Relaxed point defects in MgSc2Te4 (C2/m)

Each is one defect in a periodic cell, named by the atoms that it adds and removes. Nearby atoms may have rearranged, and its site needn't be the most stable one. Unless it was free, the lattice is the bulk crystal's, which may come from another functional.

One Te vacancy (Mg8Sc16Te31, charge +2), relaxed in r2SCAN:
55
Lattice="1.3165 8.3197 -7.0849 1.3165 -8.3197 -7.0849 -14.1253 0 0.1253" pbc="T T T"
Te -6.454 -0.002 -13.129
Sc -1.216 -0.003 -12.349
Te -3.077 -2.087 -11.554
Te -3.076 2.079 -11.553
Te -0.004 -4.176 -9.727
Te -0.015 0 -9.712
Te -0.003 4.177 -9.726
Te -7.232 -1.997 -9.587
Te -7.232 1.995 -9.59
Sc -1.863 -2.105 -8.928
Sc -1.861 2.103 -8.926
Sc -9.045 -4.129 -8.798
Sc -9.05 4.126 -8.799
Sc -8.919 0 -8.382
Te -3.797 -4.17 -7.967
Te -3.813 -0.002 -8.028
Te -3.796 4.165 -7.966
Te -10.888 -2.04 -7.8
Te -10.891 2.033 -7.798
Te -10.895 -6.278 -7.671
Te -10.891 6.27 -7.669
Mg 1.249 -4.149 -7.107
Mg -5.623 -2.053 -7.107
Mg 1.236 -0.005 -7.07
Mg -5.623 2.049 -7.111
Mg 1.247 4.144 -7.102
Mg -5.675 -6.258 -7.035
Mg -5.675 6.256 -7.035
Te -0.598 -6.272 -6.243
Te -7.615 -4.041 -6.157
Te -0.641 -2.086 -6.243
Te -0.639 2.083 -6.24
Te -7.615 4.036 -6.159
Te -0.595 6.27 -6.243
Te -7.634 -0.003 -5.902
Sc -2.585 -0.002 -5.355
Sc -2.526 -4.17 -5.287
Sc -2.526 4.165 -5.287
Sc -9.334 -5.984 -5.238
Sc -9.331 5.977 -5.236
Sc -9.635 -2.063 -5.071
Sc -9.635 2.057 -5.071
Te -4.395 -2.097 -4.493
Te -4.396 2.091 -4.494
Te -11.466 -4.232 -4.365
Te -11.463 4.222 -4.362
Te -11.517 -0.004 -4.298
Te -1.389 0 -2.746
Te -8.474 -2.106 -2.446
Te -8.473 2.104 -2.445
Sc -3.217 -2.081 -1.84
Sc -3.217 2.078 -1.841
Sc -10.319 -0.001 -1.662
Te -5.129 -0.002 -0.865
Mg -0.173 -0.003 -0.296

One Te vacancy (Mg8Sc16Te31, charge +1, atomic moments summing to 0.6 μB), relaxed in r2SCAN:
55
Lattice="1.3165 8.3197 -7.0849 1.3165 -8.3197 -7.0849 -14.1253 0 0.1253" pbc="T T T"
Te -6.441 -0.01 -13.111
Sc -1.215 0 -12.353
Te -3.072 -2.087 -11.561
Te -3.078 2.078 -11.563
Te -0.005 -4.176 -9.722
Te -0.022 -0.002 -9.709
Te -0.011 4.176 -9.723
Te -7.244 -1.989 -9.586
Te -7.231 1.99 -9.587
Sc -1.873 -2.107 -8.935
Sc -1.875 2.101 -8.933
Sc -9.048 -4.13 -8.804
Sc -9.042 4.126 -8.811
Sc -8.925 0.005 -8.346
Te -3.801 -4.169 -7.964
Te -3.819 0 -8.025
Te -3.8 4.167 -7.963
Te -10.893 -2.041 -7.791
Te -10.892 2.048 -7.79
Te -10.885 -6.278 -7.668
Te -10.889 6.281 -7.673
Mg 1.27 -4.15 -7.101
Mg -5.647 -2.052 -7.113
Mg 1.266 -0.005 -7.061
Mg -5.643 2.052 -7.111
Mg 1.266 4.145 -7.098
Mg -5.702 -6.263 -7.035
Mg -5.698 6.264 -7.032
Te -0.598 -6.276 -6.253
Te -0.645 -2.087 -6.255
Te -0.641 2.076 -6.254
Te -0.6 6.27 -6.256
Te -7.611 -4.047 -6.164
Te -7.615 4.041 -6.16
Te -7.59 -0.003 -5.889
Sc -2.578 -0.004 -5.36
Sc -2.522 -4.17 -5.286
Sc -2.515 4.163 -5.289
Sc -9.336 -5.977 -5.231
Sc -9.343 5.971 -5.234
Sc -9.622 -2.042 -5.073
Sc -9.631 2.028 -5.075
Te -4.39 -2.102 -4.499
Te -4.387 2.091 -4.496
Te -11.465 -4.219 -4.373
Te -11.469 4.208 -4.375
Te -11.529 -0.007 -4.277
Te -1.4 0.001 -2.742
Te -8.459 -2.112 -2.439
Te -8.47 2.105 -2.441
Sc -3.229 -2.082 -1.842
Sc -3.224 2.08 -1.843
Sc -10.303 -0.008 -1.664
Te -5.138 0.004 -0.869
Mg -0.154 0.001 -0.304

One Sc vacancy (Mg8Sc15Te32, charge -3), relaxed in r2SCAN:
55
Lattice="1.3165 8.3197 -7.0849 1.3165 -8.3197 -7.0849 -14.1253 0 0.1253" pbc="T T T"
Mg -11.323 0.003 -14.029
Te -6.354 0.001 -13.201
Sc -1.163 -0.001 -12.353
Sc -8.319 -2.026 -12.149
Sc -8.32 2.029 -12.15
Te -3.046 -2.078 -11.554
Te -3.046 2.073 -11.555
Te -10.199 0 -11.477
Te -0.066 -4.157 -9.676
Te -7.04 -2.126 -9.652
Te -0.063 0.001 -9.68
Te -7.038 2.133 -9.654
Te -0.066 4.163 -9.675
Sc -1.938 -2.079 -8.873
Sc -1.937 2.082 -8.874
Sc -8.911 -4.054 -8.806
Sc -8.909 4.062 -8.811
Te -3.822 -4.152 -7.901
Te -3.819 0.001 -7.912
Te -3.82 4.152 -7.9
Te -10.818 -6.219 -7.847
Te -10.914 -2.146 -7.81
Te -10.908 2.148 -7.81
Te -10.817 6.222 -7.844
Mg -5.925 -2.012 -7.077
Mg -5.927 2.016 -7.077
Mg -5.822 -6.22 -7.027
Mg -12.62 0.004 -7.039
Mg -5.821 6.223 -7.026
Mg -12.69 -4.152 -6.946
Mg -12.686 4.153 -6.946
Te -0.618 -6.217 -6.247
Te -0.625 -2.059 -6.229
Te -0.624 2.062 -6.23
Te -0.617 6.221 -6.247
Te -7.686 -4.151 -6.121
Te -7.687 4.157 -6.124
Te -7.674 0.002 -5.997
Sc -2.493 -4.149 -5.261
Sc -2.51 -0.001 -5.252
Sc -2.491 4.15 -5.262
Sc -9.574 -2.044 -5.22
Sc -9.574 2.048 -5.218
Te -4.384 -2.086 -4.475
Te -4.382 2.083 -4.478
Te -11.463 0 -4.361
Te -11.451 -4.156 -4.335
Te -11.45 4.157 -4.334
Te -1.377 0.002 -2.571
Te -8.436 -2.072 -2.499
Te -8.438 2.08 -2.498
Sc -3.262 -2.09 -1.809
Sc -3.262 2.094 -1.81
Sc -10.281 0.002 -1.692
Te -5.136 0 -0.825

One Sc vacancy (Mg8Sc15Te32, charge -2, atomic moments summing to 0.6 μB), relaxed in r2SCAN:
55
Lattice="1.3165 8.3197 -7.0849 1.3165 -8.3197 -7.0849 -14.1253 0 0.1253" pbc="T T T"
Mg -11.374 -0.006 -13.984
Te -6.351 0.002 -13.22
Sc -1.169 0.001 -12.349
Sc -8.313 -2.028 -12.202
Sc -8.306 2.036 -12.194
Te -3.05 -2.076 -11.551
Te -3.05 2.074 -11.551
Te -10.168 -0.001 -11.445
Te -0.058 -4.159 -9.677
Te -0.052 0.002 -9.681
Te -0.059 4.164 -9.678
Te -7.062 -2.113 -9.63
Te -7.051 2.118 -9.636
Sc -1.927 -2.079 -8.876
Sc -1.927 2.082 -8.876
Sc -8.973 -4.083 -8.787
Sc -8.961 4.081 -8.791
Te -3.819 -4.149 -7.908
Te -3.816 0.001 -7.914
Te -3.817 4.152 -7.907
Te -10.828 6.233 -7.853
Te -10.834 -6.241 -7.847
Te -10.917 -2.146 -7.81
Te -10.91 2.146 -7.812
Mg -5.876 -2.012 -7.052
Mg -5.874 2.018 -7.056
Mg -5.783 -6.216 -7.027
Mg -12.725 -4.139 -6.951
Mg -12.652 0.002 -7.04
Mg -12.722 4.136 -6.952
Mg -5.781 6.225 -7.029
Te -0.617 -6.216 -6.241
Te -0.626 -2.058 -6.225
Te -0.624 2.062 -6.226
Te -0.619 6.219 -6.241
Te -7.687 -4.161 -6.113
Te -7.686 4.168 -6.116
Te -7.675 0.003 -6.029
Sc -2.498 -4.146 -5.259
Sc -2.497 4.146 -5.259
Sc -9.568 -2.04 -5.23
Sc -2.509 0 -5.246
Sc -9.567 2.044 -5.234
Te -4.386 -2.084 -4.471
Te -4.386 2.082 -4.47
Te -11.459 0.002 -4.361
Te -11.444 -4.162 -4.344
Te -11.445 4.164 -4.344
Te -1.367 0.004 -2.568
Te -8.425 -2.092 -2.509
Te -8.43 2.108 -2.505
Sc -3.251 -2.086 -1.81
Sc -3.25 2.089 -1.809
Sc -10.288 0.002 -1.701
Te -5.133 0.002 -0.83

One interstitial Te atom (Mg8Sc16Te33, charge -2), loosely relaxed in r2SCAN:
57
Lattice="1.3165 8.3197 -7.0849 1.3165 -8.3197 -7.0849 -14.1253 0 0.1253" pbc="T T T"
Te -6.404 0.063 -13.192
Sc -8.333 -2.016 -12.338
Sc -1.198 0.004 -12.321
Sc -7.985 2.263 -12.055
Te -3.107 2.051 -11.566
Te -3.046 -2.089 -11.505
Te -10.127 0.07 -11.502
Te -7.26 -2.164 -9.721
Te -0.066 0.01 -9.655
Te -0.125 4.163 -9.718
Te -0.023 -4.157 -9.616
Te -7.161 1.495 -9.35
Sc -9.279 -4.16 -9.077
Sc -1.977 2.075 -8.89
Sc -8.528 4.154 -8.93
Sc -1.906 -2.089 -8.841
Sc -9.23 -0.191 -8.767
Te -3.845 -4.16 -7.952
Te -3.805 -0.04 -7.879
Te -10.857 2.105 -7.934
Te -10.852 6.215 -7.933
Te -3.8 4.159 -7.815
Te -10.969 -6.163 -7.664
Te -10.969 -2.164 -7.674
Mg 1.347 4.166 -7.289
Mg -5.84 -6.276 -7.134
Mg -5.841 -2.042 -7.136
Mg -12.732 0.074 -6.973
Mg -12.726 8.24 -6.971
Mg -5.813 2.075 -6.923
Mg -5.811 6.246 -6.924
Mg -12.844 -4.162 -6.76
Te -7.779 -4.159 -6.729
Te -0.664 -6.221 -6.175
Te -0.662 -2.098 -6.175
Te -0.641 2.071 -6.244
Te -0.642 6.251 -6.244
Te -7.727 -0.06 -6.099
Te -7.667 4.159 -6.12
Sc -2.599 -4.161 -5.284
Sc -9.655 2.014 -5.253
Sc -2.511 -0.004 -5.233
Sc -2.459 4.159 -5.192
Sc -9.303 -2.261 -4.968
Te -11.56 4.158 -4.62
Te -4.424 -2.054 -4.483
Te -11.45 -0.074 -4.419
Te -4.363 2.085 -4.421
Te -11.405 -4.161 -4.241
Te -7.543 -4.167 -3.589
Te -1.381 -0.006 -2.568
Te -8.572 2.161 -2.639
Te -8.486 -1.509 -2.263
Sc -3.295 -2.073 -1.806
Sc -3.222 2.091 -1.758
Sc -10.544 0.199 -1.691
Te -5.124 0.038 -0.8

One interstitial Te atom (Mg8Sc16Te33, charge -1, atomic moments summing to 0.6 μB), relaxed in r2SCAN:
57
Lattice="1.3165 8.3197 -7.0849 1.3165 -8.3197 -7.0849 -14.1253 0 0.1253" pbc="T T T"
Te -6.418 0.033 -13.308
Sc -1.209 0.009 -12.284
Sc -8.135 2.195 -12.134
Te -3.072 -2.082 -11.498
Te -10.128 0.037 -11.528
Te -3.129 2.071 -11.53
Te -6.521 4.152 -10.149
Te -7.183 -2.197 -9.707
Te -0.096 4.163 -9.691
Te -0.022 -4.158 -9.623
Te -0.056 0.013 -9.644
Te -6.888 1.334 -9.633
Sc -9.195 -4.166 -8.973
Sc -1.903 -2.085 -8.851
Sc -1.957 2.082 -8.867
Sc -9.149 -0.154 -8.814
Sc -8.95 4.162 -8.826
Te -3.831 -4.16 -7.922
Te -10.854 2.081 -7.942
Te -10.856 6.241 -7.938
Te -10.95 -6.204 -7.756
Te -10.95 -2.12 -7.764
Te -3.775 -0.038 -7.841
Te -3.784 4.162 -7.794
Mg 1.287 4.159 -7.2
Mg -5.781 -6.252 -7.092
Mg -5.778 -2.068 -7.089
Mg 1.288 0.015 -7.079
Mg 1.287 8.303 -7.076
Mg 1.244 -4.161 -7.002
Mg -5.765 2.034 -6.98
Mg -5.764 6.29 -6.979
Te -7.746 -4.158 -6.522
Te -0.66 -6.225 -6.17
Te -0.663 -2.095 -6.17
Te -7.734 -0.035 -6.219
Te -0.63 2.071 -6.212
Te -7.653 4.161 -6.227
Te -0.628 6.246 -6.212
Sc -9.617 2.05 -5.256
Sc -9.615 6.271 -5.253
Sc -2.592 -4.162 -5.242
Sc -2.525 -0.011 -5.2
Sc -2.483 4.159 -5.182
Sc -9.458 -2.188 -5.053
Te -11.515 4.16 -4.56
Te -4.444 -2.076 -4.443
Te -11.446 -0.038 -4.443
Te -4.388 2.076 -4.412
Te -11.49 -4.161 -4.341
Te -1.373 -0.007 -2.558
Te -8.499 2.189 -2.626
Te -8.206 -1.342 -2.548
Sc -3.276 -2.079 -1.775
Sc -3.221 2.087 -1.761
Sc -10.465 0.152 -1.736
Te -5.096 0.04 -0.759

One interstitial Sc atom (Mg8Sc17Te32, charge +3), loosely relaxed in r2SCAN:
57
Lattice="1.3165 8.3197 -7.0849 1.3165 -8.3197 -7.0849 -14.1253 0 0.1253" pbc="T T T"
Te -6.415 0.03 -13.266
Sc -1.219 -0.069 -12.327
Sc -8.378 2.05 -12.316
Te -3.12 -2.09 -11.497
Te -10.184 -0.018 -11.468
Te -3.188 2.095 -11.492
Te -0.082 -0.007 -9.675
Te -7.074 2.1 -9.659
Te -0.088 4.161 -9.669
Te -0.09 -4.159 -9.631
Te -7.148 -2.087 -9.647
Sc -9.045 -4.161 -8.927
Sc -1.965 -2.074 -8.837
Sc -9.047 -0.067 -8.818
Sc -1.892 2.054 -8.829
Sc -9.04 4.159 -8.818
Te -10.923 -6.217 -7.884
Te -3.873 -4.159 -7.87
Te -10.924 -2.106 -7.885
Te -3.852 0.029 -7.88
Te -10.885 2.062 -7.891
Te -3.877 4.159 -7.915
Te -10.883 6.254 -7.89
Mg -5.76 -6.291 -7.138
Mg 1.233 -4.16 -7.057
Mg -5.762 -2.029 -7.137
Mg 1.272 0.004 -7.093
Mg 1.315 4.158 -7.139
Mg -5.825 2.031 -6.918
Mg -5.826 6.288 -6.919
Te -0.697 -6.254 -6.169
Te -0.695 -2.064 -6.17
Te -7.735 -0.028 -6.181
Te -0.658 2.105 -6.178
Te -7.709 4.159 -6.189
Te -0.657 6.215 -6.177
Te -7.709 -4.161 -6.144
Sc -2.542 -4.16 -5.245
Sc -9.692 -2.054 -5.231
Sc -2.537 0.067 -5.243
Sc -9.617 2.076 -5.224
Sc -9.615 6.242 -5.223
Sc -2.538 4.159 -5.14
Te -11.499 -4.163 -4.39
Te -4.506 -2.096 -4.405
Te -11.497 0.011 -4.383
Te -4.438 2.086 -4.411
Te -11.495 4.159 -4.435
Sc -6.445 -4.161 -3.489
Te -8.393 -2.101 -2.572
Te -1.397 0.012 -2.59
Te -8.465 2.09 -2.563
Sc -3.283 2.076 -1.751
Sc -3.206 -2.052 -1.744
Sc -10.361 0.066 -1.733
Te -5.169 -0.032 -0.794
Mg -0.044 -0.004 -0.008

One interstitial Sc atom (Mg8Sc17Te32, charge +2, atomic moments summing to 0.6 μB), loosely relaxed in r2SCAN:
57
Lattice="1.3165 8.3197 -7.0849 1.3165 -8.3197 -7.0849 -14.1253 0 0.1253" pbc="T T T"
Te -6.417 0.027 -13.266
Sc -1.229 -0.051 -12.308
Sc -8.355 2.063 -12.315
Te -3.118 -2.091 -11.497
Te -10.175 -0.009 -11.477
Te -3.192 2.087 -11.51
Te -0.089 0.003 -9.656
Te -0.095 4.165 -9.675
Te -0.09 -4.159 -9.629
Te -7.153 -2.089 -9.646
Te -7.077 2.084 -9.647
Sc -9.054 -4.158 -8.9
Sc -1.963 -2.072 -8.845
Sc -9.051 -0.065 -8.818
Sc -1.929 2.076 -8.848
Sc -9.014 4.16 -8.818
Te -10.925 -6.225 -7.878
Te -3.878 -4.16 -7.878
Te -10.927 -2.093 -7.87
Te -3.856 0.026 -7.879
Te -10.879 2.076 -7.892
Te -3.887 4.167 -7.893
Te -10.882 6.245 -7.889
Mg -5.762 -6.294 -7.141
Mg 1.242 -4.158 -7.056
Mg -5.763 -2.032 -7.136
Mg 1.273 0.001 -7.094
Mg 1.304 4.157 -7.135
Mg -5.821 2.032 -6.924
Mg -5.823 6.293 -6.919
Te -0.7 -6.248 -6.174
Te -7.696 -4.169 -6.168
Te -0.703 -2.076 -6.171
Te -7.729 -0.026 -6.183
Te -0.653 2.092 -6.192
Te -7.704 4.159 -6.178
Te -0.657 6.224 -6.181
Sc -2.564 -4.161 -5.244
Sc -9.652 -2.076 -5.212
Sc -2.531 0.063 -5.243
Sc -9.623 2.073 -5.217
Sc -2.529 4.157 -5.162
Sc -9.617 6.242 -5.222
Te -11.486 -4.166 -4.385
Te -4.503 -2.087 -4.415
Te -11.494 -0.002 -4.403
Te -4.433 2.085 -4.416
Te -11.498 4.159 -4.432
Sc -6.449 -4.16 -3.488
Te -8.39 -2.083 -2.551
Te -1.406 0.007 -2.58
Te -8.469 2.092 -2.565
Sc -10.355 0.05 -1.754
Sc -3.283 2.076 -1.755
Sc -3.227 -2.064 -1.744
Te -5.168 -0.029 -0.796
Mg -0.044 -0.002 -0.008

Te in place of one Mg atom (Mg7Sc16Te33, charge +1, atomic moments summing to 0.7 μB), relaxed in r2SCAN:
56
Lattice="1.3165 8.3197 -7.0849 1.3165 -8.3197 -7.0849 -14.1253 0 0.1253" pbc="T T T"
Te -6.328 -0.035 -13.258
Sc -1.252 0.086 -12.294
Sc -8.201 2.054 -12.281
Te -3.054 -2.064 -11.525
Te -10.028 -0.077 -11.487
Te -3.133 2.136 -11.49
Te -0.049 -4.142 -9.657
Te -0.027 0.043 -9.677
Te -0.055 4.239 -9.679
Te -7.081 -2.052 -9.627
Te -7.037 1.964 -9.634
Sc -8.907 -4.098 -8.87
Sc -1.893 -2.048 -8.879
Sc -1.887 2.134 -8.878
Sc -2.004 -6.148 -8.81
Sc -8.841 4.051 -8.847
Sc -8.963 -0.017 -8.705
Te -3.874 -4.081 -7.908
Te -10.874 -2.119 -7.854
Te -3.806 0.028 -7.945
Te -10.854 2.049 -7.86
Te -3.795 4.173 -7.871
Te -10.717 6.07 -7.899
Te -10.85 -6.276 -7.849
Mg 1.297 -4.167 -7.057
Mg -5.751 -6.233 -7.025
Mg -5.762 -2.049 -7.023
Mg -12.806 0.001 -6.963
Mg -5.721 2.053 -7.028
Mg -12.783 4.168 -6.996
Mg -5.733 6.235 -7.026
Te -7.688 -4.169 -6.18
Te -0.633 -2.046 -6.192
Te -0.612 2.121 -6.197
Te -0.636 6.278 -6.201
Te -0.77 -6.066 -6.149
Te -7.679 -0.023 -6.105
Te -7.609 4.082 -6.14
Sc -2.521 0.019 -5.346
Sc -2.643 -4.048 -5.204
Sc -9.597 -2.13 -5.173
Sc -9.594 2.051 -5.17
Sc -2.579 4.099 -5.181
Sc -9.48 6.148 -5.239
Te -11.428 -4.235 -4.374
Te -4.446 -1.962 -4.417
Te -11.459 -0.04 -4.374
Te -4.4 2.054 -4.424
Te -11.441 4.144 -4.395
Te -8.347 -2.133 -2.562
Te -1.458 0.078 -2.564
Te -8.429 2.067 -2.525
Sc -3.283 -2.05 -1.77
Sc -10.231 -0.083 -1.757
Te -5.156 0.037 -0.792
Te -0.001 0.001 -0.001

Te in place of one Sc atom (Mg8Sc15Te33, charge +1), relaxed in r2SCAN:
56
Lattice="1.3165 8.3197 -7.0849 1.3165 -8.3197 -7.0849 -14.1253 0 0.1253" pbc="T T T"
Te -6.352 0.003 -13.249
Sc -1.223 -0.001 -12.309
Te -3.078 -2.086 -11.517
Te -10.1 0.001 -11.524
Te -3.077 2.082 -11.516
Te -0.037 -4.162 -9.67
Te -0.025 0.003 -9.674
Te -0.038 4.165 -9.67
Te -7.071 -2.122 -9.608
Te -7.074 2.129 -9.608
Sc -1.894 -2.074 -8.871
Sc -1.895 2.076 -8.87
Sc -9.025 -4.217 -8.79
Te -8.835 0.002 -8.787
Sc -9.027 4.221 -8.786
Te -10.903 -6.266 -7.886
Te -3.806 -4.159 -7.906
Te -3.819 -0.001 -7.93
Te -3.804 4.158 -7.905
Te -10.902 6.269 -7.887
Te -10.878 -2.133 -7.815
Te -10.879 2.133 -7.811
Mg 1.245 -4.197 -7.06
Mg 1.31 0.001 -7.09
Mg 1.247 4.193 -7.061
Mg -5.714 -6.247 -7.016
Mg -5.68 -2.103 -7
Mg -5.683 2.104 -6.999
Mg -5.717 6.25 -7.016
Te -0.634 -6.248 -6.195
Te -0.623 -2.073 -6.201
Te -0.623 2.072 -6.2
Te -0.635 6.247 -6.197
Te -7.681 -4.173 -6.141
Te -7.623 0.003 -6.111
Te -7.68 4.176 -6.139
Sc -9.583 -6.239 -5.264
Sc -2.54 -0.001 -5.265
Sc -9.583 6.243 -5.265
Sc -2.529 -4.15 -5.233
Sc -9.617 -2.139 -5.157
Sc -9.616 2.142 -5.153
Sc -2.529 4.148 -5.231
Te -11.468 -4.2 -4.377
Te -4.404 -2.077 -4.43
Te -11.432 -0.001 -4.388
Te -4.405 2.073 -4.429
Te -11.47 4.202 -4.377
Te -1.37 0.002 -2.616
Te -8.397 -2.107 -2.529
Te -8.398 2.109 -2.527
Sc -3.223 -2.078 -1.784
Sc -10.265 0.001 -1.753
Sc -3.223 2.079 -1.784
Te -5.119 -0.001 -0.82
Mg -0.087 -0.002 -0.065

Te in place of one Sc atom (Mg8Sc15Te33, charge -1), loosely relaxed in r2SCAN:
56
Lattice="1.3165 8.3197 -7.0849 1.3165 -8.3197 -7.0849 -14.1253 0 0.1253" pbc="T T T"
Te -6.36 0.043 -13.244
Sc -1.255 -0.049 -12.319
Sc -8.227 2.138 -12.19
Te -3.093 -2.125 -11.538
Te -10.092 0.028 -11.477
Te -3.104 2.057 -11.537
Te -6.758 -2.201 -9.785
Te -0.114 -4.204 -9.669
Te -0.094 -0.017 -9.676
Te -6.856 2.423 -9.721
Te -0.052 4.133 -9.65
Sc -1.94 -2.107 -8.866
Sc -1.946 2.062 -8.875
Sc -9.036 -3.783 -8.773
Sc -8.877 4.153 -8.808
Sc -1.898 6.227 -8.821
Te -8.634 -0.531 -8.727
Te -3.818 -4.195 -7.872
Te -3.844 -0.022 -7.901
Te -3.795 4.169 -7.88
Te -10.873 6.249 -7.928
Te -10.836 -6.172 -7.806
Te -10.807 2.096 -7.809
Te -11.327 -2.352 -7.637
Mg -5.801 -6.221 -7.056
Mg -5.784 2.112 -7.111
Mg -5.783 6.254 -7.072
Mg -12.734 0.041 -7.016
Mg -12.733 4.108 -6.975
Mg 1.177 -4.359 -6.9
Mg -5.665 -2.116 -6.934
Te -0.689 -6.319 -6.197
Te -7.72 -4.029 -6.182
Te -0.725 -2.086 -6.187
Te -0.637 2.048 -6.221
Te -0.62 6.223 -6.182
Te -7.609 -0.034 -6.09
Te -7.678 4.202 -6.11
Sc -9.63 6.316 -5.316
Sc -2.536 -4.166 -5.205
Sc -9.726 -2.093 -5.159
Sc -2.545 -0.031 -5.23
Sc -9.653 2.193 -5.153
Sc -2.515 4.125 -5.234
Te -4.432 2.05 -4.473
Te -4.405 -2.109 -4.369
Te -11.485 0.078 -4.371
Te -11.483 4.281 -4.368
Te -11.487 -4.201 -4.257
Te -1.372 -0.004 -2.572
Te -8.448 -1.946 -2.541
Te -8.502 2.215 -2.504
Sc -3.272 2.049 -1.814
Sc -10.321 0.103 -1.729
Te -5.159 -0.02 -0.826
Mg -14.045 0.001 0.11

Te in place of one Sc atom (Mg8Sc15Te33, charge -3), relaxed in r2SCAN:
56
Lattice="1.3165 8.3197 -7.0849 1.3165 -8.3197 -7.0849 -14.1253 0 0.1253" pbc="T T T"
Te -6.383 0.04 -13.14
Sc -1.169 -0.016 -12.344
Sc -8.37 -1.956 -12.152
Sc -8.374 2.075 -12.136
Te -10.487 0.171 -11.707
Te -3.033 -2.083 -11.561
Te -3.061 2.067 -11.543
Te -0.076 -4.173 -9.685
Te -0.077 -0.003 -9.662
Te -6.916 2.396 -9.703
Te -0.056 4.156 -9.654
Te -6.296 -2.605 -9.587
Te -8.484 -0.933 -9.595
Sc -1.935 -2.1 -8.861
Sc -1.944 2.084 -8.864
Sc -8.879 -3.81 -8.841
Sc -8.925 4.14 -8.78
Sc -1.952 6.217 -8.829
Te -3.762 -4.229 -7.859
Te -3.842 0.007 -7.923
Te -3.838 4.151 -7.897
Te -10.778 -6.095 -7.85
Te -10.866 2.145 -7.806
Te -10.859 6.267 -7.831
Te -11.131 -2.228 -7.663
Mg -5.975 2.031 -7.07
Mg -5.863 -6.185 -6.999
Mg -12.639 0.064 -7.014
Mg -5.838 6.242 -7.009
Mg -12.672 4.156 -6.947
Mg -12.816 -4.252 -6.849
Mg -5.893 -1.987 -6.847
Te -0.655 -6.245 -6.263
Te -0.673 -2.057 -6.209
Te -0.622 2.059 -6.222
Te -0.621 6.208 -6.227
Te -7.747 -4.095 -6.115
Te -7.716 4.202 -6.1
Te -7.684 0.025 -5.935
Sc -2.554 0.003 -5.29
Sc -2.5 4.142 -5.269
Sc -2.493 -4.159 -5.226
Sc -9.636 -2.015 -5.161
Sc -9.594 2.085 -5.174
Te -4.422 2.083 -4.494
Te -4.389 -2.1 -4.422
Te -11.491 -4.127 -4.267
Te -11.501 0.052 -4.319
Te -11.462 4.181 -4.322
Te -1.407 -0.013 -2.63
Te -8.464 -1.986 -2.471
Te -8.487 2.115 -2.46
Sc -3.271 2.074 -1.827
Sc -10.323 0.058 -1.647
Te -5.156 -0.008 -0.812
Mg -13.99 0.112 -0.142

Te in place of one Sc atom (Mg8Sc15Te33, charge -2, atomic moments summing to 0.6 μB), loosely relaxed in r2SCAN:
56
Lattice="1.3165 8.3197 -7.0849 1.3165 -8.3197 -7.0849 -14.1253 0 0.1253" pbc="T T T"
Te -6.371 0.049 -13.168
Sc -1.168 -0.014 -12.341
Sc -8.398 2.07 -12.214
Sc -8.347 -1.898 -12.133
Te -10.509 0.191 -11.734
Te -3.035 -2.081 -11.554
Te -3.041 2.068 -11.534
Te -0.08 -4.175 -9.687
Te -0.063 -0.003 -9.667
Te -7.002 2.266 -9.671
Te -8.425 -0.623 -9.628
Te -0.054 4.16 -9.648
Te -6.457 -2.54 -9.543
Sc -1.926 -2.091 -8.865
Sc -1.925 2.077 -8.861
Sc -8.892 -3.987 -8.777
Sc -9.033 4.147 -8.762
Sc -1.956 6.211 -8.84
Te -10.796 -6.144 -7.892
Te -3.775 -4.196 -7.862
Te -3.84 0.003 -7.931
Te -3.852 4.133 -7.905
Te -10.898 2.141 -7.772
Te -10.865 6.279 -7.803
Te -11.006 -2.196 -7.725
Mg -5.801 -6.192 -6.986
Mg -12.676 0.015 -6.999
Mg -5.914 2.066 -7.003
Mg -5.815 6.238 -7.002
Mg -12.799 -4.208 -6.917
Mg -12.708 4.156 -6.919
Mg -5.879 -1.982 -6.819
Te -0.657 -6.229 -6.278
Te -0.65 -2.055 -6.217
Te -0.627 2.06 -6.215
Te -0.646 6.197 -6.236
Te -7.721 -4.134 -6.073
Te -7.732 4.21 -6.119
Te -7.672 0.034 -5.928
Sc -2.554 0.005 -5.302
Sc -2.516 4.138 -5.267
Sc -2.483 -4.161 -5.224
Sc -9.607 -2.023 -5.172
Sc -9.578 2.093 -5.168
Te -4.415 2.079 -4.478
Te -4.369 -2.105 -4.429
Te -11.498 -4.118 -4.309
Te -11.477 0.047 -4.322
Te -11.416 4.24 -4.292
Te -1.429 -0.016 -2.642
Te -8.461 -2.092 -2.471
Te -8.44 2.069 -2.456
Sc -3.28 2.081 -1.817
Sc -10.298 0.016 -1.67
Te -5.151 -0.018 -0.806
Mg -14.06 0.094 -0.162

Mg in place of one Te atom (Mg9Sc16Te31, charge +2), relaxed in r2SCAN:
56
Lattice="1.3165 8.3197 -7.0849 1.3165 -8.3197 -7.0849 -14.1253 0 0.1253" pbc="T T T"
Te -6.436 0.006 -13.174
Sc -1.28 0.005 -12.379
Te -3.084 -2.089 -11.535
Te -3.083 2.088 -11.53
Mg -11.404 -0.383 -10.911
Te -0.011 -4.187 -9.694
Te 0.032 -0.007 -9.72
Te -0.005 4.19 -9.694
Te -7.151 -2.043 -9.601
Te -7.147 2.059 -9.609
Sc -1.88 -2.131 -8.9
Sc -1.872 2.132 -8.899
Sc -8.98 -4.156 -8.807
Sc -9.007 4.155 -8.819
Sc -8.902 0.013 -8.607
Te -3.765 0.004 -7.977
Te -3.79 -4.175 -7.927
Te -10.883 -2.035 -7.883
Te -10.881 2.041 -7.855
Te -3.777 4.179 -7.926
Te -10.876 -6.236 -7.762
Te -10.887 6.246 -7.769
Mg 1.273 -4.157 -7.092
Mg -5.665 -2.057 -7.072
Mg -5.672 2.076 -7.073
Mg 1.286 4.146 -7.096
Mg -5.725 -6.239 -7.028
Mg 1.275 0.003 -7.017
Mg -5.73 6.241 -7.028
Te -0.586 -6.289 -6.193
Te -0.626 -2.085 -6.231
Te -0.626 2.089 -6.229
Te -0.566 6.294 -6.166
Te -7.672 -4.109 -6.131
Te -7.69 4.136 -6.14
Te -7.644 0.006 -6.038
Sc -2.514 -4.162 -5.256
Sc -2.544 -0.001 -5.296
Sc -9.473 -6.109 -5.213
Sc -2.524 4.154 -5.248
Sc -9.508 6.146 -5.201
Sc -9.601 -2.055 -5.137
Sc -9.604 2.078 -5.139
Te -4.379 -2.088 -4.458
Te -4.388 2.082 -4.461
Te -11.469 -4.196 -4.391
Te -11.484 4.208 -4.364
Te -11.478 0.005 -4.336
Te -1.355 0.005 -2.662
Te -8.444 -2.087 -2.497
Te -8.435 2.088 -2.498
Sc -3.204 -2.058 -1.814
Sc -3.214 2.063 -1.808
Sc -10.297 0.003 -1.695
Te -5.148 -0.006 -0.861
Mg -0.009 0.018 -0.191
